Relaxed structures from a DFT study of a vacancy of Si next to interstitial H in SiGe (F-43m)

They can include metastable forms and reference structures, such as a clean host or a free molecule. Learned potentials proposed many of the starting structures, and made any amorphous part.

A periodic cell (Ge128HSi127, charge -1), relaxed in HSE06:
256
Lattice="-11.1025 11.1025 11.1025 11.1025 -11.1025 11.1025 11.1025 11.1025 -11.1025" pbc="T T T"
Si 9.718 9.714 -9.714
Si 6.954 9.698 -6.938
Si 9.71 12.491 -6.938
Ge 8.329 5.55 -5.547
Ge 13.875 5.553 -5.549
Ge 5.552 8.326 -5.547
Ge 11.102 8.328 -5.548
Ge 8.32 11.106 -5.547
Si 4.17 4.165 -4.155
Si 9.716 4.164 -4.156
Si 15.263 4.166 -4.16
Si 6.942 6.939 -4.157
Si 12.488 6.94 -4.157
Si 9.711 9.716 -4.159
Si 6.922 12.501 -4.169
Ge 2.777 2.776 -2.773
Ge 8.329 2.775 -2.768
Ge 13.875 2.777 -2.77
Ge 5.564 5.549 -2.761
Ge 11.105 5.55 -2.765
Ge 16.648 5.554 -2.768
Ge 2.778 8.326 -2.773
Ge 8.331 8.323 -2.766
Ge 5.548 11.105 -2.775
Ge 11.102 11.099 -2.769
Ge 8.318 13.878 -2.778
Ge 5.506 16.639 -2.82
Si 4.166 1.389 -1.385
Si 9.719 1.398 -1.373
Si 1.388 4.165 -1.385
Si 6.961 4.168 -1.364
Si 12.493 4.163 -1.374
Si 4.168 6.939 -1.383
Si 9.721 6.937 -1.37
Si 15.256 6.936 -1.373
Si 6.939 9.716 -1.387
Si 12.487 9.708 -1.375
Si 4.156 12.5 -1.399
Si 9.709 12.491 -1.389
Si 6.914 15.271 -1.411
Si 4.157 18.04 -1.404
Ge 2.774 0.003 0.001
Ge 8.326 0.002 0.002
Ge -0.002 2.78 0.004
Ge 5.557 2.776 0.003
Ge 11.104 2.787 0.026
Ge 16.663 2.773 -0.01
Ge 8.37 5.537 0.043
Ge 2.778 5.551 0.003
Ge 13.863 5.557 0.026
Ge -0.001 8.329 0
Ge 5.559 8.323 0.005
Ge 11.115 8.308 0.027
Ge 2.777 11.105 -0.005
Ge 8.329 11.1 0.003
Ge 5.547 13.879 -0.006
Ge 2.773 16.653 -0.01
Ge 0.001 19.432 -0.001
Si 12.499 1.345 1.35
Si 4.165 -1.386 1.386
Si 9.714 -1.386 1.391
Si 1.388 1.39 1.39
Si 6.95 1.397 1.395
Si 18.046 1.384 1.385
Si -1.392 4.166 1.391
Si 4.168 4.165 1.391
Si 15.28 4.158 1.374
Si 1.387 6.94 1.389
Si 6.955 6.937 1.394
Si 4.165 9.716 1.386
Si 9.717 9.71 1.391
Si 1.386 12.49 1.384
Si 6.936 12.492 1.385
Si -1.385 15.265 1.385
Si 4.16 15.267 1.382
Si 1.39 18.041 1.384
Si 9.801 4.202 1.481
Si 12.463 6.902 1.455
Ge 13.953 2.669 2.697
Ge 2.776 -2.774 2.774
Ge -0.001 0.002 2.778
Ge 5.556 0.003 2.774
Ge 11.105 0.003 2.776
Ge 16.678 -0.029 2.77
Ge 2.777 2.776 2.776
Ge 8.348 2.787 2.774
Ge 19.423 2.778 2.779
Ge -0.004 5.553 2.778
Ge 5.56 5.55 2.778
Ge 16.625 5.558 2.792
Ge 2.776 8.328 2.775
Ge 8.336 8.325 2.787
Ge 13.881 8.32 2.777
Ge -0.002 11.103 2.775
Ge 5.55 11.105 2.776
Ge -2.774 13.879 2.775
Ge 2.774 13.879 2.773
Ge 0.004 16.651 2.774
Ge 5.547 16.654 2.773
Ge -2.765 19.419 2.776
Ge 11.258 5.466 2.998
H 13.042 3.513 3.598
Si 4.162 -4.162 4.164
Si 9.712 -4.163 4.164
Si 15.267 -4.164 4.166
Si 1.388 -1.387 4.165
Si 6.942 -1.385 4.163
Si 12.491 -1.388 4.162
Si 15.3 1.349 4.154
Si 4.167 1.388 4.164
Si 9.74 1.416 4.169
Si 1.386 4.162 4.163
Si 6.954 4.167 4.167
Si 18.026 4.163 4.161
Si -1.395 6.94 4.165
Si 4.167 6.939 4.161
Si 9.744 6.933 4.154
Si 15.192 6.895 4.198
Si 1.386 9.715 4.163
Si 6.94 9.717 4.162
Si 12.487 9.707 4.166
Si -1.391 12.488 4.165
Si 4.161 12.492 4.163
Si -4.162 15.266 4.166
Si 1.388 15.264 4.164
Si -1.381 18.035 4.166
Ge 13.635 5.45 5.384
Ge 8.34 0.009 5.544
Ge 13.877 0.004 5.549
Ge 5.558 2.779 5.548
Ge 11.123 2.837 5.534
Ge 2.777 5.548 5.546
Ge -2.788 5.55 5.549
Ge 8.336 5.57 5.549
Ge 8.324 -5.55 5.553
Ge 13.88 -5.552 5.556
Ge 5.551 -2.773 5.552
Ge 11.103 -2.775 5.55
Ge 2.776 0.001 5.552
Ge -0.004 2.776 5.553
Ge 16.625 2.789 5.551
Ge -0.004 8.328 5.552
Ge 5.552 8.329 5.55
Ge 11.092 8.334 5.566
Ge -2.784 11.098 5.551
Ge 2.773 11.104 5.552
Ge 8.324 11.108 5.552
Ge -5.551 13.878 5.554
Ge -0.003 13.878 5.554
Ge 5.547 13.882 5.552
Si 15.167 4.208 6.849
Si 9.716 -6.938 6.937
Si 6.935 -4.162 6.943
Si 12.49 -4.163 6.942
Si 4.163 -1.387 6.942
Si 9.717 -1.383 6.937
Si 15.262 -1.386 6.939
Si 1.386 1.386 6.941
Si 6.947 1.391 6.935
Si 12.485 1.415 6.916
Si -1.396 4.164 6.937
Si 4.166 4.162 6.936
Si 9.721 4.178 6.934
Si -4.183 6.937 6.933
Si 1.385 6.932 6.931
Si 6.94 6.941 6.938
Si 12.506 6.93 6.909
Si -1.393 9.716 6.942
Si 4.162 9.714 6.936
Si 9.713 9.725 6.941
Si -4.163 12.491 6.944
Si 1.386 12.491 6.943
Si 6.938 12.494 6.936
Ge 8.33 -8.326 8.324
Ge 11.101 -5.55 8.33
Ge 2.775 -2.775 8.334
Ge 8.327 -2.772 8.326
Ge 5.555 0.003 8.325
Ge 11.109 0.008 8.315
Ge 2.776 2.777 8.325
Ge 8.331 2.783 8.323
Ge 13.881 2.789 8.304
Ge -0.005 5.55 8.324
Ge 5.553 5.551 8.324
Ge 11.106 5.572 8.318
Ge -2.787 8.323 8.322
Ge 2.775 8.315 8.315
Ge 8.328 8.33 8.326
Ge 13.866 8.325 8.318
Ge -5.555 11.1 8.325
Ge -0.004 11.105 8.333
Ge 5.553 11.101 8.323
Si 9.717 -9.711 9.716
Si 6.944 -6.939 9.709
Si 9.71 -4.163 9.718
Si 6.937 -1.388 9.716
Si 12.49 -1.385 9.712
Si 4.163 1.389 9.714
Si 9.718 1.391 9.707
Si 1.385 4.163 9.713
Si 6.938 4.164 9.715
Si 12.486 4.167 9.699
Si -1.395 6.938 9.711
Si 4.163 6.934 9.711
Si 9.716 6.941 9.714
Si -9.713 9.717 9.713
Si -4.165 9.716 9.715
Si 1.386 9.696 9.698
Si 6.94 9.714 9.713
Si 4.166 12.486 9.71
Ge 8.318 -5.548 11.109
Ge 5.547 -2.773 11.107
Ge 2.776 0.001 11.103
Ge 8.329 0.003 11.098
Ge -0.003 2.776 11.101
Ge 5.55 2.777 11.103
Ge 11.106 2.779 11.096
Ge -2.791 5.548 11.089
Ge 2.773 5.55 11.102
Ge 8.329 5.551 11.101
Ge -5.557 8.323 11.094
Ge -0.005 8.325 11.101
Ge 5.555 8.319 11.099
Ge 2.781 11.071 11.076
Ge 8.33 11.101 11.101
Si 6.923 -4.167 12.501
Si 4.158 -1.387 12.496
Si 9.71 -1.388 12.491
Si 1.385 1.388 12.49
Si 6.939 1.389 12.49
Si -1.397 4.165 12.483
Si 4.162 4.164 12.492
Si -4.168 6.939 12.486
Si 1.385 6.938 12.489
Si 6.942 6.934 12.49
Si 4.168 9.703 12.485
Ge 8.319 -2.775 13.878
Ge 0.002 -0.002 13.881
Ge 5.551 0.001 13.878
Ge -2.778 2.776 13.877
Ge 2.775 2.775 13.879
Ge -0.005 5.551 13.876
Ge 5.552 5.55 13.88
Ge -2.779 8.326 13.875
Ge 2.775 8.324 13.878
Si 6.924 -1.397 15.27
Si -1.388 1.389 15.263
Si 4.163 1.388 15.268
Si -4.167 4.165 15.265
Si 1.387 4.164 15.266
Ge 5.521 -2.797 16.641
Ge 2.773 -0.003 16.652
Ge 0.001 2.776 16.653
Si 4.16 -1.393 18.04
Si 1.39 1.389 18.042
Ge 0 0.005 19.433

A periodic cell (Ge128HSi127, charge -1, net moment 2 μB), relaxed in HSE06:
256
Lattice="-11.1025 11.1025 11.1025 11.1025 -11.1025 11.1025 11.1025 11.1025 -11.1025" pbc="T T T"
Ge 11.1 11.1 -8.327
Si 6.94 9.716 -6.94
Si 12.49 9.713 -6.938
Si 9.712 12.489 -6.939
Si 6.937 15.266 -6.938
Ge 8.327 5.551 -5.551
Ge 5.554 8.33 -5.55
Ge 11.101 8.325 -5.55
Ge 8.326 11.102 -5.549
Ge 5.549 13.877 -5.55
Si 4.167 4.165 -4.165
Si 9.716 4.163 -4.163
Si 6.941 6.94 -4.161
Si 12.489 6.936 -4.162
Si 4.164 9.717 -4.161
Si 9.713 9.713 -4.16
Si 6.937 12.489 -4.16
Si 4.16 15.265 -4.162
Ge 2.781 2.778 -2.773
Ge 8.326 2.774 -2.777
Ge 16.649 5.547 -2.778
Ge 5.551 5.55 -2.776
Ge 11.098 5.554 -2.77
Ge 8.324 8.329 -2.769
Ge 13.869 8.328 -2.768
Ge 5.553 11.1 -2.769
Ge 2.778 13.874 -2.77
Ge 5.552 16.645 -2.768
Si 4.167 1.386 -1.386
Si 9.716 1.388 -1.388
Si 1.388 4.165 -1.386
Si 6.94 4.163 -1.388
Si 12.489 4.163 -1.388
Si 4.162 6.938 -1.391
Si 9.71 6.942 -1.377
Si 15.261 6.937 -1.388
Si 1.387 9.716 -1.388
Si 6.935 9.711 -1.375
Si 12.475 9.712 -1.375
Si 4.166 12.486 -1.377
Si 9.707 12.483 -1.38
Si 1.387 15.265 -1.388
Si 6.936 15.251 -1.375
Si 4.161 18.037 -1.388
Ge 2.785 0 0.01
Ge 8.327 0 0
Ge 0.002 2.778 0.006
Ge 5.551 2.775 -0.001
Ge 11.098 2.781 0.003
Ge 16.649 2.773 -0.004
Ge 2.774 5.55 -0.001
Ge 8.316 5.557 0.006
Ge 13.869 5.555 0.004
Ge 5.54 8.316 0.003
Ge 11.073 8.339 0.028
Ge 2.78 11.092 0.005
Ge 8.323 11.1 0.017
Ge 5.563 13.849 0.028
Ge 0.005 13.874 0.003
Ge 2.779 16.645 0.004
Si 4.169 -1.39 1.394
Si 1.389 1.386 1.392
Si 6.941 1.389 1.389
Si 12.489 1.389 1.385
Si 18.039 1.387 1.386
Si -1.39 4.165 1.392
Si 4.162 4.16 1.387
Si 9.71 4.174 1.391
Si 15.261 4.163 1.386
Si 1.384 6.938 1.387
Si 12.475 6.943 1.392
Si 6.941 6.953 1.402
Si -1.387 9.717 1.389
Si 4.177 9.717 1.402
Si 9.646 9.69 1.442
Si 6.913 12.422 1.443
Si 1.397 12.486 1.391
Si -1.387 15.265 1.385
Si 4.167 15.251 1.392
Si 1.387 18.037 1.386
Ge 5.554 0.001 2.779
Ge 11.101 0.001 2.774
Ge 16.65 0 2.774
Ge 2.774 2.775 2.776
Ge 8.324 2.782 2.778
Ge 13.869 2.782 2.777
Ge 19.426 2.774 2.776
Ge -0.002 5.55 2.776
Ge 5.54 5.554 2.765
Ge 11.073 5.579 2.788
Ge 16.65 5.551 2.776
Ge -2.775 8.33 2.779
Ge 2.778 8.316 2.765
Ge 13.87 8.329 2.778
Ge 0.006 11.1 2.778
Ge 11.082 11.093 2.776
Ge 2.803 13.849 2.788
Ge -2.775 13.877 2.774
Ge 8.317 13.858 2.776
Ge 0.006 16.645 2.777
Ge 5.553 16.646 2.778
Ge -2.776 19.426 2.774
Ge 2.775 19.426 2.776
Ge 8.141 8.423 2.872
Ge 5.647 10.915 2.873
Si 9.646 6.993 4.138
Si 4.218 12.422 4.138
Si 15.271 -4.157 4.162
Si 6.94 -1.389 4.165
Si 12.49 -1.387 4.162
Si 4.164 1.39 4.166
Si 9.713 1.391 4.162
Si 15.261 1.391 4.163
Si 1.387 4.163 4.165
Si 6.935 4.176 4.16
Si 12.475 4.176 4.161
Si -1.387 6.94 4.166
Si 15.26 6.939 4.163
Si 4.177 6.953 4.166
Si -4.165 9.716 4.165
Si 1.4 9.711 4.16
Si 12.48 9.717 4.166
Si -1.385 12.489 4.162
Si -4.163 15.266 4.162
Si 1.4 15.251 4.161
Si 6.94 15.256 4.166
Si -1.385 18.037 4.163
Si 4.163 18.037 4.163
H 7.533 10.31 4.759
Ge 5.647 8.423 5.365
Ge 11.1 -2.776 5.549
Ge 5.553 2.782 5.549
Ge 2.78 5.557 5.541
Ge 8.323 5.568 5.549
Ge 0.006 8.329 5.549
Ge 11.082 8.327 5.542
Ge 2.792 11.1 5.548
Ge 5.551 13.858 5.542
Ge 13.887 -5.542 5.551
Ge 5.548 -2.777 5.552
Ge 2.774 0 5.552
Ge 8.326 0.002 5.551
Ge 13.877 0 5.552
Ge -0.002 2.774 5.551
Ge 11.1 2.779 5.552
Ge -2.776 5.551 5.552
Ge 13.873 5.551 5.553
Ge -5.553 8.324 5.552
Ge -2.774 11.102 5.551
Ge 8.417 11.194 5.643
Ge 0.003 13.876 5.552
Ge 2.775 16.649 5.553
Si 9.719 -6.931 6.944
Si 6.936 -4.166 6.939
Si 12.491 -4.159 6.938
Si 4.158 -1.389 6.943
Si 9.712 -1.388 6.938
Si 1.386 1.388 6.941
Si 6.937 1.391 6.938
Si 12.489 1.39 6.94
Si -1.388 4.163 6.941
Si 4.166 4.174 6.935
Si 9.707 4.17 6.932
Si -4.165 6.935 6.943
Si 1.397 6.942 6.935
Si 12.478 6.942 6.931
Si 6.913 6.994 6.871
Si -1.385 9.713 6.938
Si 4.218 9.689 6.871
Si -4.164 12.489 6.938
Si 1.394 12.483 6.932
Si 4.166 15.255 6.931
Si 9.747 9.725 6.972
Si 6.948 12.523 6.972
Ge 11.105 -5.546 8.33
Ge 8.323 -2.776 8.326
Ge 13.877 -2.775 8.326
Ge -0.003 0.001 8.331
Ge 5.549 0.001 8.326
Ge 11.101 -0.001 8.326
Ge -2.775 2.773 8.331
Ge 2.778 2.781 8.323
Ge 8.327 2.779 8.325
Ge 0.005 5.554 8.323
Ge 5.563 5.579 8.298
Ge 11.099 5.55 8.324
Ge -2.775 8.325 8.326
Ge 2.803 8.339 8.298
Ge 8.317 8.327 8.307
Ge 13.873 8.323 8.325
Ge -5.552 11.1 8.326
Ge 0.003 11.103 8.325
Ge 5.551 11.093 8.307
Ge 2.774 13.875 8.324
Ge 8.332 -8.303 8.351
Si 9.719 -9.71 9.723
Si 6.938 -6.925 9.729
Si 9.713 -4.159 9.716
Si 6.937 -1.387 9.715
Si 4.16 1.389 9.714
Si 9.715 1.39 9.714
Si 1.387 4.163 9.714
Si 6.936 4.176 9.7
Si -1.387 6.936 9.714
Si 4.167 6.943 9.7
Si 9.706 6.942 9.704
Si -9.701 9.714 9.729
Si -4.163 9.713 9.715
Si 1.4 9.712 9.7
Si 6.94 9.717 9.705
Si 4.166 12.482 9.704
Ge 8.326 -5.542 11.112
Ge 5.548 -2.776 11.102
Ge 11.101 -2.775 11.102
Ge 2.77 0.001 11.103
Ge 8.327 0 11.102
Ge -0.003 2.773 11.102
Ge 5.552 2.783 11.094
Ge -2.775 5.546 11.103
Ge 2.779 5.555 11.094
Ge 8.328 5.551 11.098
Ge -5.552 8.324 11.102
Ge 0.006 8.328 11.094
Ge 5.553 8.329 11.095
Ge 11.1 8.323 11.099
Ge 2.775 11.104 11.098
Ge 8.325 11.101 11.1
Si 6.937 -4.157 12.497
Si 4.158 -1.388 12.49
Si 1.376 1.38 12.494
Si 6.937 1.391 12.486
Si -1.397 4.152 12.494
Si 4.161 4.163 12.486
Si -4.165 6.934 12.49
Si 1.387 6.937 12.486
Si 6.938 6.939 12.486
Si -1.385 9.714 12.486
Si 4.163 9.714 12.486
Si 9.714 9.713 12.488
Ge 5.549 0 13.875
Ge 2.771 2.773 13.874
Ge -0.003 5.547 13.874
Ge 5.551 5.551 13.875
Ge -2.776 8.325 13.875
Ge 2.775 8.327 13.875
Si -1.356 1.421 15.276
Si 4.161 1.387 15.264
Si 1.401 4.178 15.265
Si -1.389 6.937 15.264
Ge 2.773 -0.001 16.653
Ge 0.023 2.799 16.659
Ge 5.551 2.774 16.651
Ge -2.777 5.549 16.653
Si 4.161 -1.39 18.041
Si 1.395 1.392 18.046
Ge 0.023 0.005 19.453

A periodic cell (Ge128HSi127, charge +1), relaxed in DD-r2SCAN (7.7% exact exchange):
256
Lattice="-11.0769 11.0769 11.0769 11.0769 -11.0769 11.0769 11.0769 11.0769 -11.0769" pbc="T T T"
Si 9.692 9.69 -9.691
Ge 11.075 11.073 -8.306
Si 6.925 9.695 -6.924
Ge 13.849 5.537 -5.535
Ge 5.542 8.312 -5.54
Ge 11.077 8.306 -5.539
Ge 8.309 11.079 -5.539
Ge 5.537 13.847 -5.539
Si 9.69 4.157 -4.152
Si 6.924 6.924 -4.157
Si 12.459 6.924 -4.151
Si 9.693 9.693 -4.156
Si 6.923 12.463 -4.156
Si 4.154 15.229 -4.151
Ge 2.778 2.773 -2.765
Ge 13.846 2.77 -2.768
Ge 5.539 5.534 -2.779
Ge 11.075 5.54 -2.766
Ge 16.614 5.538 -2.767
Ge 8.306 8.31 -2.773
Ge 13.833 8.307 -2.756
Ge 5.54 11.076 -2.773
Ge 2.77 13.845 -2.766
Ge 5.537 16.603 -2.756
Ge 2.768 19.384 -2.768
Si 9.69 1.387 -1.382
Si 6.914 4.149 -1.389
Si 12.458 4.158 -1.381
Si 4.14 6.91 -1.405
Si 9.684 6.93 -1.38
Si 15.226 6.925 -1.381
Si 6.919 9.689 -1.387
Si 12.443 9.7 -1.367
Si 4.16 12.454 -1.38
Si 1.388 15.228 -1.381
Si 6.93 15.213 -1.367
Si 4.155 17.996 -1.381
Ge 2.78 0 0.011
Ge 13.849 0.003 -0.001
Ge 19.387 0.003 0.003
Ge 0.003 2.773 0.01
Ge 5.539 2.759 -0.004
Ge 11.075 2.772 0.002
Ge 16.614 2.771 0
Ge 2.764 5.533 -0.005
Ge 8.31 5.53 -0.008
Ge 13.839 5.542 0.004
Ge 5.521 8.29 -0.031
Ge 11.047 8.308 0.029
Ge 2.761 11.08 -0.008
Ge 8.308 11.077 -0.008
Ge 0.002 13.845 0.002
Ge 5.538 13.817 0.029
Ge 2.772 16.609 0.004
Ge 0.001 19.384 -0.001
Si 4.16 -1.387 1.391
Si 15.23 -1.383 1.385
Si 1.383 1.379 1.388
Si 6.924 1.381 1.386
Si 12.459 1.387 1.386
Si 17.997 1.386 1.386
Si 4.14 4.133 1.372
Si 9.684 4.158 1.392
Si 15.226 4.157 1.387
Si 1.364 6.91 1.372
Si 6.883 6.907 1.368
Si 12.453 6.933 1.395
Si 4.137 9.653 1.368
Si 9.637 9.711 1.434
Si 6.941 12.407 1.433
Si 1.389 12.454 1.392
Si -1.382 15.229 1.386
Si 4.164 15.223 1.395
Si 1.387 17.996 1.387
Ge 2.769 -2.77 2.77
Ge 13.846 -2.768 2.769
Ge 5.542 -0.002 2.774
Ge 11.078 -0.001 2.768
Ge 16.611 0.004 2.769
Ge 2.765 2.759 2.77
Ge 8.306 2.765 2.772
Ge 13.833 2.782 2.768
Ge 19.381 2.768 2.771
Ge -0.01 5.535 2.77
Ge 5.521 5.507 2.752
Ge 11.047 5.567 2.769
Ge -2.772 8.312 2.774
Ge 2.738 8.29 2.752
Ge 8.19 8.307 2.769
Ge 5.536 10.962 2.768
Ge -0.005 11.076 2.772
Ge 2.797 13.817 2.769
Ge 0.012 16.603 2.768
Ge -2.766 19.381 2.769
Si 1.38 4.15 4.146
Si 4.137 6.907 4.115
Si 4.153 -4.154 4.155
Si 9.693 -4.153 4.151
Si 15.237 -4.147 4.152
Si 1.384 -1.386 4.154
Si 6.925 -1.386 4.157
Si 12.461 -1.384 4.153
Si -1.385 1.385 4.151
Si 4.154 1.381 4.156
Si 9.693 1.382 4.155
Si 15.223 1.392 4.155
Si -4.156 4.154 4.154
Si 6.919 4.151 4.151
Si 12.444 4.171 4.162
Si -1.388 6.924 4.156
Si 9.637 6.971 4.173
Si -4.155 9.695 4.157
Si 1.382 9.689 4.151
Si 4.202 12.407 4.173
Si -1.387 12.463 4.155
Si -4.154 15.231 4.153
Si 1.401 15.214 4.162
Si -1.378 17.993 4.155
H 7.523 10.295 4.756
Ge 5.538 8.307 5.422
Ge 8.31 -5.535 5.542
Ge 13.857 -5.527 5.539
Ge 5.534 -2.77 5.542
Ge 11.075 -2.768 5.535
Ge 2.768 -0.002 5.539
Ge 8.309 -0.001 5.54
Ge 13.845 0.001 5.537
Ge -0.002 2.768 5.54
Ge 5.54 2.765 5.538
Ge 11.076 2.768 5.54
Ge -2.772 5.538 5.54
Ge 2.761 5.53 5.542
Ge 8.308 5.53 5.539
Ge 13.844 5.542 5.542
Ge -5.54 8.304 5.542
Ge -0.005 8.31 5.538
Ge 11.071 8.322 5.543
Ge -2.77 11.079 5.54
Ge 2.761 11.077 5.539
Ge -0.001 13.846 5.54
Ge 5.553 13.841 5.544
Ge -2.769 16.615 5.536
Ge 8.402 11.173 5.635
Si 9.699 -6.91 6.931
Si 6.92 -4.153 6.924
Si 12.46 -4.151 6.918
Si 4.146 -1.384 6.931
Si 9.692 -1.387 6.923
Si 15.231 -1.383 6.92
Si 1.387 1.387 6.921
Si 6.923 1.382 6.925
Si 12.464 1.382 6.925
Si 9.696 4.15 6.928
Si -1.383 4.157 6.921
Si 4.16 4.158 6.915
Si -4.154 6.916 6.931
Si 1.389 6.93 6.915
Si 12.457 6.924 6.923
Si 6.941 6.971 6.869
Si -6.923 9.69 6.924
Si -1.387 9.693 6.925
Si 4.202 9.711 6.869
Si -4.157 12.461 6.923
Si 1.38 12.466 6.928
Si 4.154 15.228 6.923
Si 9.733 9.712 6.965
Si 6.942 12.504 6.966
Ge 8.322 -8.277 8.339
Ge 11.08 -5.529 8.312
Ge 8.304 -2.768 8.307
Ge 13.842 -2.768 8.298
Ge -0.001 0.001 8.307
Ge 5.537 -0.001 8.309
Ge 11.075 0.001 8.306
Ge -2.769 2.769 8.307
Ge 2.77 2.772 8.307
Ge 8.308 2.768 8.308
Ge 0.002 5.54 8.307
Ge 11.077 5.539 8.309
Ge 5.538 5.567 8.279
Ge -2.77 8.306 8.309
Ge 2.797 8.308 8.279
Ge 8.312 8.323 8.302
Ge -5.538 11.073 8.307
Ge -0.001 11.078 8.308
Ge 5.553 11.082 8.303
Ge -2.769 13.844 8.306
Si 9.699 -9.685 9.706
Si 6.922 -6.906 9.71
Si 12.459 -6.925 9.691
Si 9.686 -4.151 9.692
Si 6.921 -1.384 9.693
Si 12.457 -1.393 9.688
Si -1.381 1.389 9.688
Si 4.154 1.387 9.69
Si 9.694 1.383 9.695
Si 1.388 4.158 9.69
Si 6.93 4.171 9.675
Si -1.382 6.924 9.69
Si 4.164 6.934 9.684
Si 9.691 6.924 9.689
Si -9.676 9.692 9.709
Si -4.154 9.691 9.693
Si 1.401 9.7 9.675
Si 6.927 9.697 9.694
Si -6.921 12.456 9.691
Si 4.154 12.461 9.689
Ge 8.307 -5.527 11.088
Ge 5.537 -2.768 11.078
Ge 11.067 -2.768 11.073
Ge 2.767 0.003 11.08
Ge 8.305 0.001 11.077
Ge 0 2.77 11.077
Ge 5.537 2.782 11.065
Ge -2.767 5.537 11.08
Ge 2.772 5.542 11.071
Ge 8.31 5.542 11.076
Ge -5.538 8.307 11.078
Ge 0.012 8.306 11.065
Ge 5.543 8.313 11.078
Ge -2.769 11.075 11.077
Si 9.686 -6.924 12.465
Si 6.92 -4.147 12.468
Si 4.153 -1.383 12.461
Si 9.688 -1.383 12.463
Si 1.38 1.384 12.463
Si 6.923 1.392 12.455
Si -1.386 4.15 12.463
Si 4.155 4.157 12.458
Si -4.153 6.923 12.461
Si 1.387 6.925 12.458
Si 6.924 6.922 12.462
Si -1.378 9.693 12.455
Ge 5.537 -5.538 13.847
Ge 5.537 0.004 13.843
Ge 2.768 2.771 13.845
Ge 8.306 2.77 13.845
Ge 0.001 5.538 13.845
Ge 5.539 5.539 13.845
Ge -2.766 8.307 13.842
Ge 2.769 -2.764 13.851
Ge -0.006 0.005 13.861
Ge -2.765 2.764 13.861
Ge -5.534 5.539 13.851
Si 4.153 -4.154 15.232
Si 1.386 -1.38 15.235
Si 4.154 1.385 15.228
Si -4.15 4.156 15.236
Si 1.401 4.171 15.231
Si -1.343 1.426 15.251
Ge 2.772 0.003 16.619
Ge 0.03 2.8 16.63
Ge 5.539 2.768 16.612
Si 1.397 1.392 18.008
Si 4.156 4.153 17.995
Ge 0.03 0.014 19.415
